Relaxed structures from a DFT study of interstitial H in amorphous In-Ga-Zn oxide (In:Ga:Zn = 2:1:2)

They can include metastable forms and reference structures, such as a clean host or a free molecule. Learned potentials proposed many of the starting structures, and made any amorphous part.

A periodic cell (Ga14HIn28O91Zn28, charge -1), relaxed in HSE06:
162
Lattice="12.7405 0 0 0 12.7405 0 0 0 12.7405" pbc="T T T"
O 6.009 7.236 0.114
Ga 8.119 11.768 0.244
Ga 3.228 1.392 0.288
O 2.296 12.476 0.338
O 1.216 9.528 0.585
O 4.58 9.601 0.616
In 1.67 4.826 0.713
O 11.904 11.979 0.665
In 11.09 5.358 0.779
O 3.096 3.258 0.853
O 12.626 3.658 0.852
O 0.352 6.476 1.043
O 9.758 7.155 1.052
Ga 8.334 2.507 1.171
Zn 4.433 7.66 1.204
O 7.814 0.527 1.291
O 10.122 1.833 1.295
In 7.781 6.341 1.326
H 4.862 10.214 1.323
In 4.862 4.305 1.424
O 3.447 5.991 1.425
O 9.361 10.876 1.352
O 9.029 4.369 1.629
In 5.81 0.671 1.853
O 6.488 2.719 1.879
In 0.151 10.639 1.987
O 7.596 8.389 2.102
O 3.725 1.115 2.21
In 9.605 8.931 2.199
In 10.173 12.735 2.218
O 6.408 5.384 2.508
O 11.705 8.935 2.506
O 5.241 11.588 2.763
In 12.611 3.456 2.944
O 11.373 5.197 2.872
Zn 12.702 7.089 2.873
Zn 3.256 12.079 2.866
O 1.735 4.405 3.083
O 4.48 8.213 3.075
O 1.882 10.743 3.244
O 0.939 1.71 3.293
O 11.628 11.728 3.349
Ga 9.759 4.144 3.382
In 2.837 2.54 3.509
O 4.514 3.812 3.487
Ga 6.537 3.776 3.527
In 3.107 5.949 3.511
In 6.279 9.091 3.483
Zn 2.844 9.061 3.59
O 1.719 7.49 3.728
O 8.255 3.055 3.854
O 9.015 0.037 3.979
O 10.97 2.755 4.01
Zn 12.622 0.398 4.072
O 9.522 9.111 4.362
Zn 11.494 9.209 4.518
Zn 8.942 11 4.639
O 9.437 5.463 4.728
O 6.98 10.584 4.719
O 12.103 7.289 4.754
O 3.411 12.429 4.841
O 6.1 1.334 4.93
In 5.454 12.057 4.973
In 8.226 1.427 5.242
O 6.618 7.851 5.186
O 6.404 4.179 5.365
O 3.769 6.052 5.394
Ga 11.018 6.055 5.488
In 1.903 11.14 5.503
Zn 1.047 7.894 5.624
O 2.986 9.329 5.624
O 2.863 2.55 5.671
O 0.145 9.828 5.711
O 0.355 12.642 5.83
Zn 11.15 2.88 5.904
Zn 8.285 4.465 5.992
In 8.556 7.916 5.959
In 4.908 2.683 6.123
In 5.726 6.087 6.057
O 11.905 4.7 6.288
O 9.934 11.241 6.354
O 9.267 2.829 6.524
Zn 6.116 9.31 6.591
O 10.292 7.224 6.739
In 1.605 1.326 6.841
O 5.425 11.048 6.837
Zn 2.853 5.284 6.861
O 7.689 6.091 7.006
In 11.866 11.141 7.049
O 7.703 0.194 7.067
O 12.464 2.354 7.218
Ga 3.256 8.432 7.2
O 1.907 7.195 7.282
O 4.694 4.499 7.371
O 5.029 7.713 7.402
O 7.924 9.414 7.373
Ga 8.471 11.246 7.433
O 2.227 11.998 7.485
O 4.803 1.196 7.711
Ga 12.731 4.234 7.878
O 6.992 2.922 8.166
O 1.772 4.563 8.201
In 4.067 11.467 8.236
Ga 6.55 1.083 8.257
Zn 8.935 2.918 8.466
In 11.171 7.684 8.509
O 11.868 9.546 8.472
O 3.353 9.546 8.628
O 12.159 12.312 8.686
Ga 5.702 4.087 8.822
O 1.725 1.506 8.934
O 12.263 5.997 8.883
Zn 8.253 6.098 8.857
In 11.758 1.481 9.194
Ga 5.228 7.384 9.221
O 8.705 11.159 9.227
Zn 1.329 12.304 9.24
O 9.697 1.403 9.364
O 6.272 5.768 9.512
In 1.619 6.235 9.542
O 9.317 7.613 9.522
Zn 3.607 1.494 9.578
O 12.244 3.497 9.552
O 9.187 4.521 9.58
Zn 8.114 9.301 9.601
O 3.617 6.959 9.944
O 6.952 0.585 9.998
O 4.87 3.019 10.027
O 6.219 8.674 10.028
O 4.07 12.356 10.05
Ga 8.745 0.029 10.11
Zn 12.636 9.882 10.161
Zn 11.309 4.994 10.368
Zn 2.969 8.807 10.391
O 1.061 8.07 10.48
Zn 1.095 2.829 10.622
O 1 11.294 10.816
O 1.818 4.814 11.25
Zn 5.563 12.447 11.199
O 12.442 1.462 11.291
O 2.721 2.051 11.34
Zn 3.558 3.898 11.329
Ga 8.822 4.214 11.397
Zn 6.231 5.901 11.495
Zn 6.031 2.552 11.625
O 11.324 9.272 11.64
O 11.396 6.503 11.656
In 9.681 7.699 11.66
O 8.377 9.262 11.686
O 9.376 12.281 11.741
O 10.539 3.991 11.945
O 8.187 5.875 11.922
O 7.886 2.813 12.073
In 6.344 9.166 12.094
In 2.679 10.598 12.147
O 5.293 4.382 12.166
Zn 0.51 12.685 12.174
Zn 10.686 10.936 12.301
O 6.521 11.243 12.339
In 0.164 7.996 12.376
O 5.094 1.097 12.581
Zn 11.385 2.337 12.644
